Relaxed surfaces of YCaMnZrO6 (Cc)

Miller indices refer to the conventional cell with roughly a = 10.9 Å, b = 11.6 Å, c = 9.4 Å, beta = 125.2°. A slab's termination, or an adsorbate's site, needn't be the most stable one. Unless it was free, the lattice is the bulk crystal's, which may come from another functional.

A (110) slab (8 Ca, 8 Mn, 48 O, 8 Y and 8 Zr atoms, net moment 32 μB), relaxed in r2SCAN with the first 33 atoms held:
80
Lattice="7.8548 0 0 3.6585 8.7372 0 0 0 29.6434" pbc="T T F"
Ca 8.186 4.894 11.873
O 2.914 0.469 12.196
O 4.477 7.609 12.164
O 2.234 3.357 12.403
Mn 6.387 7.375 12.665
Zr 10.305 7.387 12.692
O 7 2.644 12.798
O 6.12 5.427 12.996
Y 0.941 1.133 13.094
Ca 4.748 1.199 13.247
O 8.306 7.232 13.245
O 3.163 5.752 13.731
O 7.035 0.085 14.137
O 4.475 3.284 14.312
Zr 2.441 3.904 14.405
Zr 6.471 3.858 14.403
O 8.378 4.657 14.551
O 5.93 7.927 14.693
O 1.807 2.035 14.95
Y 7.816 6.678 15.492
O 4.45 0.583 15.654
Ca 4.271 6.606 15.696
O 6.648 2.447 15.9
O 5.994 5.129 16.013
Mn 2.502 0.395 16.149
Zr 6.476 0.369 16.105
O 2.87 4.341 16.401
O 9.833 7.098 16.365
O 0.581 0.164 16.793
Y 4.505 2.875 16.824
Ca 8.73 2.893 17.034
O 6.62 7.341 17.3
O 2.894 1.557 17.634
O 6.562 4.292 7.84
O 2.334 3.848 8.51
Y 8.099 3 8.61
Ca 4.631 3.182 8.693
O 8.431 6.218 8.742
O 10.806 7.696 8.769
O 6.276 1.643 9.141
Zr 2.558 5.814 9.09
Mn 6.647 5.614 9.181
O 3.274 1.049 9.358
O 4.649 5.43 9.606
Y 8.662 8.432 9.599
Ca 4.956 8.218 9.939
O 7.114 3.877 10.331
O 0.9 1.664 10.623
O 6.845 6.92 10.564
Mn 2.748 2.096 10.856
Mn 6.585 2.123 10.943
O 4.509 2.797 11.109
O 10.145 5.957 11.106
O 6.07 0.293 11.477
Y 4.302 4.874 11.84
O 8.311 5.079 17.769
Mn 6.2 5.583 17.918
Mn 10.141 5.612 17.898
O 6.071 0.832 18.116
O 4.09 6.219 18.185
O 5.681 3.801 18.469
Ca 7.89 8.403 18.806
Y 3.78 8.347 18.942
O 2.489 3.879 19.17
O 8.308 2.248 19.306
O 9.653 6.84 19.457
Mn 2.385 2.065 19.582
O 6.61 6.162 19.81
O 2.129 0.133 20.029
Zr 6.2 2.1 19.967
O 4.181 1.978 20.117
Y 8.308 4.541 20.096
Ca 4.288 4.618 20.35
O 6.76 0.311 20.775
O 6.506 3.658 21.094
Zr 6.133 7.37 21.258
O 4.223 6.8 21.513
Zr 9.908 7.089 21.462
O 9.752 5.16 21.604
O 7.972 7.533 22.002

A (010) slab (8 Ca, 8 Mn, 48 O, 8 Y and 8 Zr atoms, net moment 32 μB), relaxed in r2SCAN:
80
Lattice="9.4722 0 0 3.4047 8.9643 0 0 0 26.0513" pbc="T T F"
O 10.491 5.027 7.869
O 4.676 7.575 7.871
O 3.935 0.704 8.02
O 7.592 3.186 7.952
O 7.654 6.085 8.438
O 1.299 1.657 8.488
Ca 3.373 5.603 8.512
Ca 6.184 1.282 8.603
Zr 9.611 6.546 8.723
O 11.424 7.576 8.737
Zr 3.583 8.917 8.738
Mn 6.511 4.452 8.776
Mn 3.228 2.128 8.881
O 5.009 3.111 8.876
Y 9.5 3.375 8.958
Y 6.543 7.878 9.14
O 5.28 5.541 9.833
O 8.156 1.047 9.921
O 2.71 3.787 9.885
O 9.007 8.265 9.938
O 9.87 5.62 10.47
O 4.292 8.295 10.465
O 3.523 1.117 10.615
O 7.396 3.893 10.561
Y 4.854 3.539 11.113
Y 11.125 7.977 11.235
O 9.97 2.826 11.252
O 6.646 7.446 11.406
Mn 4.696 0.014 11.612
Zr 7.983 2.279 11.639
Zr 1.726 4.431 11.617
Mn 4.914 6.71 11.577
O 2.984 6.169 11.673
O 5.999 1.732 11.829
Ca 1.675 0.847 12.001
Ca 8.039 5.74 11.975
O 9.348 7.876 12.593
O 8.515 0.534 12.707
O 3.181 3.457 12.677
O 5.524 5.128 12.694
O 3.779 0.534 13.344
O 7.917 3.457 13.374
O 10.26 5.128 13.357
O 4.612 7.876 13.458
Ca 6.412 0.847 14.05
Ca 3.303 5.74 14.076
O 1.263 1.732 14.223
Mn 9.432 0.014 14.439
Zr 3.247 2.279 14.412
Zr 6.462 4.431 14.435
O 7.72 6.169 14.378
Mn 9.65 6.71 14.474
O 11.382 7.446 14.645
O 5.234 2.826 14.799
Y 6.389 7.977 14.817
Y 9.59 3.539 14.938
O 8.259 1.117 15.437
O 2.66 3.893 15.49
O 5.134 5.62 15.581
O 9.028 8.295 15.586
O 3.419 1.047 16.13
O 4.271 8.265 16.113
O 7.446 3.787 16.166
O 10.016 5.541 16.219
Y 11.279 7.878 16.911
Y 4.764 3.375 17.094
Mn 7.964 2.128 17.171
O 9.745 3.111 17.176
Mn 1.774 4.452 17.275
Zr 4.875 6.546 17.328
O 6.688 7.576 17.315
Zr 8.319 8.917 17.313
Ca 1.448 1.282 17.448
Ca 8.109 5.603 17.54
O 6.035 1.657 17.563
O 2.918 6.085 17.614
O 8.671 0.704 18.031
O 2.856 3.186 18.099
O 5.755 5.027 18.182
O 9.412 7.575 18.181

A (110) slab (8 Ca, 8 Mn, 48 O, 8 Y and 8 Zr atoms, net moment 32 μB), relaxed in r2SCAN with the first 35 atoms held:
80
Lattice="7.8548 0 0 3.6585 8.7372 0 0 0 29.7205" pbc="T T F"
O 8.378 4.657 11.945
O 5.93 7.927 12.086
O 1.807 2.035 12.344
Y 7.816 6.678 12.886
O 4.45 0.583 13.047
Ca 4.271 6.606 13.09
O 6.648 2.447 13.293
O 5.994 5.129 13.406
Mn 2.502 0.395 13.542
Zr 6.476 0.369 13.498
O 2.87 4.341 13.794
O 9.833 7.098 13.758
O 0.581 0.164 14.186
Y 4.505 2.875 14.218
Ca 8.73 2.893 14.427
O 6.62 7.341 14.693
O 2.894 1.557 15.027
O 8.328 5.077 15.183
Mn 6.244 5.59 15.324
Mn 10.152 5.616 15.279
O 6.018 0.792 15.533
O 4.12 6.179 15.542
O 5.697 3.759 15.894
Y 3.892 8.266 16.302
Ca 7.79 8.349 16.31
O 8.277 2.327 16.6
O 2.518 3.924 16.633
O 9.692 6.812 16.839
Mn 2.333 2.093 17.101
Zr 6.25 2.105 17.128
O 6.604 6.099 17.234
O 2.066 0.145 17.433
Y 8.4 4.588 17.531
O 4.251 1.95 17.682
Ca 4.352 4.654 17.683
O 6.365 3.998 7.979
O 8.665 2.088 8.347
Mn 6.442 2.24 8.426
O 10.279 5.828 8.468
Mn 2.646 2.061 8.567
O 4.485 2.454 8.636
O 6.429 0.41 9.017
Ca 8.325 4.513 8.957
Y 4.374 4.774 9.092
O 2.808 0.477 9.627
O 4.54 7.474 9.571
O 2.44 3.497 9.767
Zr 10.284 7.261 9.811
Mn 6.325 7.354 10.118
O 6.998 2.633 10.331
O 6.137 5.453 10.391
Y 0.712 0.968 10.458
O 8.249 7.27 10.544
Ca 4.771 1.052 10.662
O 3.187 5.752 11.148
O 10.656 8.646 11.619
O 4.477 3.233 11.817
Zr 2.472 3.94 11.762
Zr 6.46 3.889 11.768
O 6.979 0.486 18.234
O 6.581 3.601 18.6
O 4.094 6.674 18.815
Zr 9.889 7.392 18.809
Zr 6.052 7.377 18.859
O 7.984 8.099 19.05
O 1.854 2.588 19.292
O 9.212 5.509 19.402
Y 3.736 1.448 19.806
O 3.998 4.038 20.239
Ca 7.975 1.153 20.263
O 5.71 8.683 20.404
Zr 6.18 3.743 20.515
Mn 2.006 3.897 20.637
O 6.184 5.876 20.713
O 5.647 1.872 20.819
O 10.349 7.741 20.801
Y 3.951 6.186 21.082
O 8.045 3.531 21.201
Ca 8.415 6.335 21.382
O 2.317 5.154 22.024

A (11-1) slab (8 Ca, 8 Mn, 48 O, 8 Y and 8 Zr atoms, net moment 32 μB), relaxed in r2SCAN with the first 35 atoms held:
80
Lattice="7.8548 0 0 -3.8002 8.8039 0 0 0 29.6766" pbc="T T F"
Y 0.488 7.381 11.898
Ca 4.386 7.425 11.969
O 0.675 4.507 12.144
O 2.847 2.735 12.427
O -1.583 8.755 12.447
Zr -1.359 4.805 12.695
Zr 2.671 4.779 12.657
O 6.949 0.814 12.756
O 2.32 6.846 13.069
Y 0.705 2.253 13.324
O 4.578 5.14 13.385
Ca 4.93 2.096 13.464
O -0.637 6.453 13.769
O -0.93 3.47 14.242
O 4.477 0.018 14.315
Mn 2.587 8.28 14.429
Zr -1.35 8.266 14.454
O 2.193 4.254 14.64
O 4.505 7.73 14.662
O 1.897 1.441 15.037
O 6.573 0.95 15.612
Ca 0.471 5.393 15.631
Y 4.016 5.6 15.567
O 4.528 2.801 15.665
O 2.129 6.988 16.086
Mn 2.444 2.996 16.16
Mn 6.352 3.048 16.153
O -1.822 5.154 16.427
O -0.961 7.971 16.469
Y 4.6 0.629 16.682
Ca 0.552 0.547 16.827
O 0.32 3.175 16.762
O 2.819 4.552 17.182
O 2.804 1.773 17.713
O 4.309 7.056 17.778
O 2.642 7.818 7.851
Y 0.199 0.206 8.71
Ca 4.72 0.203 8.752
O -1.007 4.815 8.8
O 4.688 6.383 8.861
O 6.362 1.763 9.101
Mn -1.237 6.578 9.221
Mn 2.782 6.595 9.23
O 3.346 2.546 9.302
O -1.417 8.561 9.291
Y 4.958 4.037 9.606
O 0.812 6.703 9.663
Ca 0.83 4.132 9.869
O 3.209 8.275 10.375
O 3.047 5.209 10.617
O 0.727 1.878 10.665
Zr 2.698 1.385 10.804
Mn 6.545 1.358 10.951
O 4.574 0.594 11.116
O -1.522 6.178 11.204
O 5.862 3.229 11.484
Zr -1.513 6.589 17.868
Mn 2.299 6.583 17.91
O 5.903 2.49 18.027
O 0.423 5.878 18.089
O 1.665 8.484 18.482
Y -0.021 3.77 18.909
Ca 4.119 3.829 18.892
O 0.305 0.911 19.293
O -1.942 5.215 19.415
O -1.381 8.011 19.403
Zr 2.348 1.261 19.551
O 2.651 6.089 19.745
Zr 6.094 1.18 19.901
O 1.917 3.229 19.959
Y 4.332 7.46 20.291
O 4.111 1.291 20.432
Ca 0.621 7.411 20.482
O -1.22 2.974 20.699
Mn 2.218 4.752 21.058
O 0.418 5.197 21.205
O 2.633 8.493 21.152
O 4.038 4.491 21.366
Zr -1.802 4.878 21.407
O -2.048 6.763 21.77

A (221) slab (16 Ca, 16 Mn, 96 O, 16 Y and 16 Zr atoms, net moment 64 μB), relaxed in r2SCAN with the first 66 atoms held:
160
Lattice="7.8548 0 0 -0.934 22.0826 0 0 0 26.9417" pbc="T T F"
O 6.573 10.55 11.162
O 6.11 21.886 11.255
O 4.477 9.025 11.641
O 3.913 20.041 11.616
Y 4.6 11.465 11.802
Ca 0.552 11.577 11.925
Y 4.901 0.504 11.994
Mn 2.693 3.44 12.126
O 4.182 15.269 12.059
Mn 1.964 20.021 12.145
Zr 5.938 19.981 12.112
Ca 1.271 0.587 12.187
O 0.869 2.899 12.207
Mn 6.64 3.43 12.177
O 4.516 4.057 12.196
Ca 0.332 6.359 12.232
Zr 2.45 8.983 12.212
Mn 6.387 8.963 12.19
Zr 2.275 14.465 12.173
Zr 6.1 14.509 12.16
Y 4.288 6.278 12.25
O 0.279 13.892 12.27
Y 3.62 17.485 12.306
Ca 0.074 17.481 12.522
O 0.451 9.013 12.786
O 0.043 20.007 12.83
O 5.637 18.161 12.999
O 6.12 7.223 13.126
O 2.839 10.804 13.124
O 2.234 5.071 13.223
O 2.356 21.596 13.182
O 6.093 1.876 13.302
O 5.465 12.912 13.273
O 1.797 16.183 13.293
O 3.163 7.764 13.718
O 7 4.522 13.826
O 2.423 18.69 13.807
O 2.914 2.269 13.949
O 5.93 10.133 13.937
O 6.528 15.559 13.913
O 5.48 21.032 13.905
O 2.451 13.605 14.041
O 0.818 0.744 14.428
O 0.254 11.76 14.403
Y 0.941 3.184 14.589
Ca 4.748 3.296 14.712
O 0.523 6.988 14.845
Y 0.309 14.306 14.781
Zr 2.441 6.228 14.947
Zr 2.28 11.7 14.898
Mn 6.161 11.74 14.932
Mn 5.956 17.241 14.913
Mn 2.729 0.682 14.977
Zr 6.647 0.702 14.999
Zr 6.471 6.184 14.959
Ca 4.534 14.389 14.974
O 4.131 16.7 14.994
Mn 2.047 17.232 14.964
O -0.076 17.859 14.983
Y -0.304 20.08 15.037
Ca 3.594 20.161 15.018
O 4.475 5.611 15.057
Y -0.039 9.204 15.093
Ca 4.271 9.2 15.309
O 4.647 0.732 15.573
O 4.24 11.726 15.616
O 1.418 21.44 7.857
O 2.645 8.132 8.435
O 6.672 10.032 8.435
O 2.309 13.352 8.485
O 6.214 15.261 8.502
O 2.419 18.857 8.52
O 6.261 20.947 8.468
O 6.427 4.558 8.551
O 0.301 17.42 8.819
O 0.521 6.378 9.031
Y 0.431 19.763 8.951
O 0.825 1.568 9.096
Zr 2.722 0.569 9.227
Y 0.486 8.882 9.201
Ca 4.235 19.84 9.239
Zr 2.55 6.384 9.314
Ca 4.704 9.022 9.284
Zr 6.909 0.524 9.397
O 2.469 4.314 9.402
O 4.367 11.282 9.449
Mn 6.327 11.58 9.383
Mn 2.308 11.824 9.416
Y 0.254 14.341 9.378
Ca 4.076 14.425 9.385
Mn 2.175 17.318 9.422
O 4.826 0.272 9.477
Mn 6.531 6.167 9.476
O 0.333 12.126 9.533
Zr 6.254 17 9.454
Y 0.329 3.698 9.564
Ca 4.69 3.747 9.808
O 4.156 17.212 9.778
O 4.602 6.21 9.92
O 1.957 15.521 10.268
O 6.408 19.002 10.323
O 6.801 7.828 10.396
O 5.932 13.241 10.446
O 6.396 2.389 10.54
O 1.89 10.09 10.468
O 1.196 21.267 10.508
O 6.948 16.024 10.992
O 3.217 1.875 11.096
O 7.025 4.906 11.101
O 2.813 12.801 11.139
O 2.284 7.101 11.191
O 1.76 18.414 11.177
O 1.962 9.848 15.817
O 7.004 2.553 15.881
O 6.482 13.329 15.89
O 5.53 19.003 15.903
O 1.534 21.057 15.915
O 1.762 4.637 16.009
O 5.996 7.89 15.992
O 1.558 15.733 16.014
O 1.619 12.9 16.413
O 6.439 21.617 16.53
O 2.401 18.42 16.6
O 2.897 7.277 16.691
O 2.367 1.9 16.795
O 6.777 10.347 16.769
O 6.089 16.142 16.837
O 6.639 5.269 16.876
O 4.09 14.41 17.317
O 4.49 3.487 17.442
Y 3.978 16.886 17.389
Mn 2.268 8.96 17.484
Ca 0.262 16.983 17.5
Y 4.548 6.088 17.631
O 3.841 20.8 17.581
Zr 6.607 3.305 17.678
Mn 2.515 3.61 17.695
O 3.917 9.67 17.747
Mn 6.027 14.421 17.69
Zr 5.667 19.794 17.692
Zr 1.828 20.126 17.703
Y 4.255 0.913 17.787
O 0.533 8.367 17.819
Mn 6.44 8.755 17.765
O -0.089 19.435 17.796
Ca 0.785 6.069 17.897
Y 4.079 11.951 17.893
Ca -0.001 12.089 17.885
Zr 2.007 14.408 17.938
Ca 0.714 0.906 18.02
O -0.011 14.543 18.108
O 0.649 3.42 18.312
O 6.261 1.521 18.494
O 2.772 5.194 18.58
O 5.869 12.79 18.611
O 2.285 16.26 18.612
O 5.865 7.345 18.731
O 4.968 18.335 18.673
O 1.614 21.848 18.705
O 2.304 12.687 18.921

A (111) slab (12 Ca, 12 Mn, 72 O, 12 Y and 12 Zr atoms, net moment 48 μB), relaxed in r2SCAN with the first 58 atoms held:
120
Lattice="7.8548 0 0 3.2624 14.0802 0 0 0 29.7638" pbc="T T F"
O 5.465 13.566 11.917
O 3.266 2.207 12.02
Y 4.288 6.861 12.228
Ca 8.186 6.937 12.193
O 8.306 9.647 12.212
O 2.839 11.469 12.189
O 7.044 0.317 12.534
O 4.516 4.673 12.615
Mn 2.693 4.054 12.668
Mn 6.64 4.054 12.72
O 0.869 3.54 12.855
O 6.12 7.96 12.899
Y 4.901 1.15 13.12
O 5.93 10.973 13.118
Ca 1.271 1.27 13.292
O 8.109 12.66 13.253
O 2.234 5.87 13.421
O 3.163 8.608 13.373
Mn 6.161 12.745 13.776
Zr 10.134 12.7 13.751
O 6.093 2.754 14.13
O 7 5.451 14.12
Y 7.816 10.291 14.435
O 4.24 12.867 14.449
O 3.29 0.414 14.48
O 8.378 8.07 14.631
Ca 4.271 10.331 14.648
O 2.914 3.267 14.687
Zr 2.441 7.345 14.881
Zr 6.471 7.304 14.902
O 9.833 11.092 14.981
Y 8.796 4.29 15.132
O 4.475 6.762 15.111
Ca 4.748 4.424 15.231
O 6.414 0.004 15.301
O 0.818 1.867 15.457
O 5.994 9.21 15.66
O 6.62 11.77 15.668
Mn 2.729 1.915 16.008
Zr 6.647 1.939 16.026
O 1.807 6 16.288
O 2.87 8.722 16.391
O 4.647 2.082 16.583
O 7.035 3.904 16.559
Y 3.892 13.375 16.599
Ca 7.79 13.451 16.564
O 6.648 6.831 16.904
Mn 10.152 10.569 17.038
O 4.12 11.188 16.985
Mn 6.244 10.569 17.091
O 8.328 10.054 17.225
O 2.462 0.394 17.27
O 2.271 3.407 17.489
Y 4.505 7.665 17.49
O 4.45 5.095 17.623
O 7.359 1.042 17.743
Ca 8.73 7.785 17.663
O 9.692 12.385 17.791
O 6.483 9.715 7.63
O 2.485 7.962 8.168
Mn 6.367 11.445 8.269
O 8.298 11.518 8.275
Mn 10.307 11.627 8.402
O 4.407 11.187 8.532
Y 8.294 9.133 8.669
Ca 4.666 8.909 8.77
O 6.39 4.411 8.935
O 8.405 6.008 9.153
O 6.066 13.177 9.257
Zr 2.509 6.418 9.379
Mn 6.552 6.182 9.489
O 9.844 10.206 9.847
O 4.617 6.391 9.887
O 10.541 13.04 9.874
O 6.919 7.98 10.041
O 0.938 1.6 10.09
Y 8.219 3.859 10.123
O 2.516 4.425 10.16
O 6.609 10.725 10.324
Ca 4.725 3.941 10.354
Zr 2.802 0.645 10.458
Zr 6.948 0.758 10.611
O 4.889 0.461 10.701
Y 4.616 11.774 10.731
Ca 8.386 12.038 10.731
O 2.297 7.446 11.072
O 4.481 9.395 11.062
O 6.448 2.708 11.293
O 6.966 5.288 11.385
Mn 6.378 9.425 11.621
Zr 2.429 9.522 11.683
Zr 6.464 5.146 18.194
Mn 2.539 5.176 18.198
O 5.73 9.293 18.441
O 6.586 12.019 18.429
Y 4.176 2.754 18.802
O 8.512 5.269 18.83
O 2.82 6.956 18.756
Ca 0.646 2.754 18.893
O 4.756 0.498 19.022
O 2.435 9.872 19.156
Zr 6.008 13.948 19.209
Zr 9.86 13.635 19.296
O 6.216 3.513 19.378
O 5.889 6.629 19.442
O 4.093 13.243 19.427
Y 8.208 10.794 19.507
Ca 4.44 10.904 19.553
O 2.421 1.676 19.845
O 3.059 4.491 19.777
O 8.285 8.285 19.962
Mn 2.371 8.414 20.338
Zr 6.153 8.521 20.577
O 9.19 12.398 20.573
O 4.166 8.59 20.75
O 6.493 10.431 20.844
Ca 4.173 6.141 20.936
Y 8.223 6.241 20.909
O 2.196 6.975 21.56
O 6.543 7.062 21.914

A (22-3) slab (16 Ca, 16 Mn, 96 O, 16 Y and 16 Zr atoms, net moment 64 μB), relaxed in r2SCAN with the first 63 atoms held:
160
Lattice="7.8548 0 0 0.6504 22.2934 0 0 0 26.0891" pbc="T T F"
O 0.675 1.982 11.132
O 1.123 13.192 11.181
Y 1.196 10.811 11.466
Y 1.355 21.765 11.546
Ca 5.002 10.688 11.577
Ca 5.58 21.572 11.63
Zr 2.671 2.08 11.705
Zr 6.496 2.092 11.749
O 0.836 6.997 11.727
Mn 2.756 7.681 11.741
Zr 6.73 7.714 11.701
Mn 6.894 13.222 11.712
Mn 2.948 13.273 11.722
Zr 3.101 18.761 11.744
Mn 7.038 18.782 11.725
Y 0.488 4.789 11.8
O 4.705 8.21 11.761
O 1.101 18.187 11.774
O 5.127 19.332 11.787
Ca 4.386 4.808 11.881
Ca 4.921 15.664 11.962
Y 0.612 15.88 11.965
O 4.771 13.203 12.339
O 4.578 2.194 12.51
O 2.629 15.187 12.642
O 2.32 3.914 12.744
O 6.924 0.34 12.8
O 6.272 5.921 12.752
O 7.255 11.574 12.804
O 2.061 9.34 12.913
O 6.58 17.036 12.894
O 2.548 20.458 12.918
O 7.27 14.379 13.171
O 7.218 3.321 13.286
O 3.149 6.644 13.316
O 7.223 19.81 13.311
O 2.193 0.96 13.423
O 2.488 12.176 13.353
O 6.902 8.571 13.606
O 3.489 17.849 13.565
O 4.73 10.342 13.893
O 5.178 21.552 13.941
Y 5.25 19.171 14.226
Y 4.759 7.832 14.307
Ca 1.202 19.048 14.338
Ca 1.129 7.639 14.39
O 4.505 4.253 14.534
Mn 2.587 4.849 14.485
Zr 6.505 4.827 14.504
O 0.676 5.398 14.547
Zr 6.726 10.44 14.465
Zr 2.696 10.452 14.51
O 4.89 15.357 14.488
Mn 6.811 16.041 14.501
Zr 2.93 16.074 14.462
O 0.905 16.57 14.521
Mn 3.094 21.582 14.472
Mn 7.002 21.633 14.482
Y 4.543 13.149 14.56
Ca 0.586 13.168 14.641
Ca 0.471 1.73 14.722
Y 4.016 1.947 14.726
O 0.97 21.563 15.1
O 7.345 8.682 7.915
O 3.455 12.11 8.048
O 3.647 18.059 8.018
O 2.997 1.341 8.097
O 6.779 3.281 8.067
O 2.756 6.56 8.088
O 7.306 13.937 8.15
O 7.185 19.963 8.105
O 5.124 15.582 8.211
O 4.712 4.847 8.639
Ca 0.825 2.416 8.822
Y 4.839 2.572 8.769
Zr 7.068 15.717 8.845
Zr 6.987 10.214 8.895
Ca 1.515 13.168 8.905
Y 5.012 13.295 8.914
O 1.238 16.279 8.907
Zr 3.323 16.331 8.895
Zr 3.267 21.912 8.935
Mn 6.643 4.903 9.007
O 4.879 9.861 8.964
Mn 3.043 10.531 8.984
O 5.186 21.208 9.029
Mn 7.116 21.55 8.981
O 1.208 22.117 8.995
Mn 2.832 5.039 9.075
Ca 0.899 7.387 9.082
O 1.073 10.971 9.052
Y 5.227 19.02 9.143
Y 4.401 7.592 9.167
Ca 0.925 18.878 9.195
O 0.818 4.867 9.442
O 6.443 6.675 9.864
O 2.578 8.878 9.938
O 3.417 14.424 9.939
O 5.944 0.97 10.021
O 6.845 17.728 9.959
O 3.109 3.308 10.08
O 2.823 19.963 10.061
O 6.337 12.102 10.205
O 3.231 6.274 10.623
O 3.841 17.214 10.593
O 6.272 3.82 10.743
O 7.292 9.444 10.73
O 3.178 11.603 10.726
O 6.75 14.961 10.666
O 7.565 20.511 10.719
O 2.84 0.235 10.807
O 0.782 10.543 15.235
O 6.372 12.277 15.326
O 6.044 1.23 15.42
O 2.174 3.221 15.419
O 3.077 8.688 15.415
O 5.914 6.487 15.547
O 2.516 14.304 15.534
O 3.425 19.909 15.488
O 6.076 17.684 15.649
O 2.835 0.467 15.974
O 6.552 20.473 16.047
O 3.408 11.701 16.051
O 7.193 14.886 16.146
O 6.331 9.344 16.251
O 6.852 3.855 16.367
O 3.076 17.034 16.43
O 2.695 6.115 16.454
O 0.613 7.787 16.924
O 0.934 18.793 16.955
O 0.502 1.531 17.137
Y 0.697 5.254 17.085
Ca 5.173 15.853 17.1
Y 0.929 16.156 17.081
Zr 6.238 2.032 17.22
Mn 2.28 2.324 17.21
O 4.271 2.524 17.228
Ca 4.666 5.306 17.237
Mn 6.477 7.617 17.202
O 0.783 12.572 17.192
Mn 6.688 12.989 17.239
Zr 6.7 18.675 17.234
Zr 3.032 19.036 17.221
Mn 2.641 7.865 17.254
Zr 2.721 13.333 17.3
O 4.828 13.649 17.349
Y 0.833 21.654 17.266
Y 0.417 10.242 17.395
Ca 4.843 21.582 17.414
Ca 4.568 10.157 17.5
O 4.565 7.771 17.693
O 2.388 9.575 18.034
O 4.905 19.189 18.008
O 6.162 0.231 18.129
O 6.734 6.068 18.098
O 6.456 11.437 18.136
O 6.995 16.939 18.117
O 2.613 20.768 18.098
O 1.835 3.727 18.159
O 2.199 14.933 18.266

A (22-3) slab (16 Ca, 16 Mn, 96 O, 16 Y and 16 Zr atoms, net moment 64 μB), relaxed in r2SCAN with the first 63 atoms held:
160
Lattice="7.8548 0 0 0.6504 22.2934 0 0 0 26.0891" pbc="T T F"
O 0.675 1.982 11.132
O 1.123 13.192 11.181
Y 1.196 10.811 11.466
Y 1.355 21.765 11.546
Ca 5.002 10.688 11.577
Ca 5.58 21.572 11.63
Zr 2.671 2.08 11.705
Zr 6.496 2.092 11.749
O 0.836 6.997 11.727
Mn 2.756 7.681 11.741
Zr 6.73 7.714 11.701
Mn 6.894 13.222 11.712
Mn 2.948 13.273 11.722
Zr 3.101 18.761 11.744
Mn 7.038 18.782 11.725
Y 0.488 4.789 11.8
O 4.705 8.21 11.761
O 1.101 18.187 11.774
O 5.127 19.332 11.787
Ca 4.386 4.808 11.881
Ca 4.921 15.664 11.962
Y 0.612 15.88 11.965
O 4.771 13.203 12.339
O 4.578 2.194 12.51
O 2.629 15.187 12.642
O 2.32 3.914 12.744
O 6.924 0.34 12.8
O 6.272 5.921 12.752
O 7.255 11.574 12.804
O 2.061 9.34 12.913
O 6.58 17.036 12.894
O 2.548 20.458 12.918
O 7.27 14.379 13.171
O 7.218 3.321 13.286
O 3.149 6.644 13.316
O 7.223 19.81 13.311
O 2.193 0.96 13.423
O 2.488 12.176 13.353
O 6.902 8.571 13.606
O 3.489 17.849 13.565
O 4.73 10.342 13.893
O 5.178 21.552 13.941
Y 5.25 19.171 14.226
Y 4.759 7.832 14.307
Ca 1.202 19.048 14.338
Ca 1.129 7.639 14.39
O 4.505 4.253 14.534
Mn 2.587 4.849 14.485
Zr 6.505 4.827 14.504
O 0.676 5.398 14.547
Zr 6.726 10.44 14.465
Zr 2.696 10.452 14.51
O 4.89 15.357 14.488
Mn 6.811 16.041 14.501
Zr 2.93 16.074 14.462
O 0.905 16.57 14.521
Mn 3.094 21.582 14.472
Mn 7.002 21.633 14.482
Y 4.543 13.149 14.56
Ca 0.586 13.168 14.641
Ca 0.471 1.73 14.722
Y 4.016 1.947 14.726
O 0.97 21.563 15.1
O 7.342 8.686 7.914
O 3.654 18.037 8.012
O 2.997 1.346 8.096
O 6.777 3.29 8.067
O 2.753 6.565 8.092
O 3.448 12.107 8.052
O 7.184 19.964 8.101
O 7.299 13.929 8.151
O 5.112 15.553 8.218
O 4.709 4.852 8.634
Ca 0.823 2.413 8.824
Y 4.835 2.573 8.772
Zr 7.062 15.713 8.847
Zr 6.987 10.219 8.896
Ca 1.509 13.174 8.906
Y 5.011 13.288 8.921
O 1.24 16.247 8.917
Zr 3.323 16.323 8.902
Zr 3.268 21.913 8.932
Mn 6.641 4.903 9.008
O 4.873 9.864 8.968
Mn 3.041 10.534 8.991
O 5.187 21.211 9.021
Mn 7.116 21.55 8.977
O 1.209 22.117 8.991
Mn 2.831 5.043 9.074
Ca 0.895 7.39 9.086
O 1.077 10.97 9.056
Y 5.219 19.021 9.146
Y 4.402 7.591 9.171
Ca 0.918 18.883 9.198
O 0.816 4.872 9.441
O 6.442 6.675 9.861
O 6.841 17.718 9.94
O 5.944 0.974 10.017
O 2.575 8.877 9.957
O 3.42 14.406 9.971
O 2.838 19.953 10.041
O 3.105 3.317 10.076
O 6.339 12.094 10.203
O 3.232 6.274 10.623
O 3.845 17.209 10.591
O 6.271 3.823 10.739
O 7.294 9.442 10.727
O 3.179 11.612 10.729
O 6.748 14.955 10.665
O 7.566 20.51 10.713
O 2.841 0.237 10.802
O 0.782 10.539 15.232
O 6.372 12.276 15.321
O 6.042 1.227 15.417
O 2.175 3.239 15.414
O 3.076 8.69 15.409
O 5.91 6.484 15.54
O 2.518 14.295 15.525
O 3.449 19.889 15.514
O 6.079 17.676 15.645
O 3.409 11.694 16.047
O 6.555 20.462 16.037
O 2.838 0.559 16.06
O 7.195 14.881 16.139
O 6.331 9.335 16.246
O 6.869 3.85 16.346
O 2.7 6.104 16.397
O 3.084 17.013 16.427
O 0.615 7.774 16.916
O 0.94 18.754 16.943
O 0.506 1.549 17.143
Y 0.707 5.233 17.081
Ca 5.174 15.851 17.101
Y 0.927 16.16 17.079
Zr 6.242 2.034 17.218
Mn 2.309 2.315 17.2
O 4.299 2.598 17.227
Ca 4.651 5.265 17.227
Mn 6.474 7.598 17.194
Mn 2.642 7.85 17.237
O 0.784 12.563 17.188
Mn 6.688 12.983 17.237
Zr 6.705 18.67 17.23
Zr 3.038 19.016 17.23
Zr 2.719 13.332 17.296
O 4.827 13.644 17.341
Y 0.856 21.676 17.268
Y 0.416 10.229 17.393
Ca 4.839 21.568 17.403
Ca 4.567 10.145 17.499
O 4.556 7.758 17.681
O 2.387 9.555 18.027
O 4.913 19.172 18.015
O 6.161 0.232 18.117
O 1.857 3.738 18.147
O 6.728 6.049 18.083
O 6.456 11.428 18.131
O 6.993 16.931 18.115
O 2.606 20.747 18.106
O 2.196 14.927 18.263
